Fe2S2ClI (Pmm2)

Fe2S2ClI was built from Cr2Se2ClI (Pmm2; itself a constructed crystal) by replacing Se by S, then replacing Cr by Fe.

The geometry is from rev-vdW-DF2 (VASP, 500 eV cutoff) under symmetry constraints. Single-point runs followed with r2SCAN+SOC (VASP).

Computing times, on virtual CPUs of a shared Intel Xeon server
Method | k-points | One run
rev-vdW-DF2 (VASP) | 10×8×5 | 5.4 min on 2 CPUs
r2SCAN+SOC (VASP) | 10×8×5 | 24 min on 16 CPUs
HSE06 (VASP) | 10×8×6 | 75 min on 16 CPUs
One run is the wall time to compute the 6-atom cell from scratch, at fixed geometry with those k-points, plus any analysis of its bands, orbitals and charges, which differs between methods. HSE06 (VASP) takes its exact exchange from every second k-point along each axis.

The formation energy's elemental references include the I2 molecule and the S8 molecule. The density of states is a broadened average over interpolated bands, and can be 20% or more from the value at the Fermi level itself. Bulk Fe2S2ClI was computed with parallel spins. At its relaxed geometry under rev-vdW-DF2, one antiparallel start ends within 15 meV per magnetic atom, so the true order is left open.

Formation energy (eV/atom): rev-vdW-DF2 gives −0.525
Spin moment per atom (μB): rev-vdW-DF2 gives 0.31, r2SCAN+SOC gives 0.71
Volume per atom (Å³): rev-vdW-DF2 gives 19.99
Density of states at E_F (states/eV per atom): rev-vdW-DF2 gives 1.41, r2SCAN+SOC gives 0.49

It has no band gap in rev-vdW-DF2, and the states at the Fermi level are mainly Fe d. PBEsol+DMFT in the program w2dynamics has no result, as it moved more charge than its fixed density allows.

The crystal is orthorhombic (Pmm2). Its primitive cell in fractional coordinates:
a, b, c = 3.418, 4.392, 7.989 Å; α, β, γ = 90°, 90°, 90°
Cl 0.5 0 0.8039
Fe 0 0 0.9992
Fe 0.5 0.5 0.2545
S 0 0.5 0.0653
S 0.5 0 0.1855
I 0 0.5 0.4931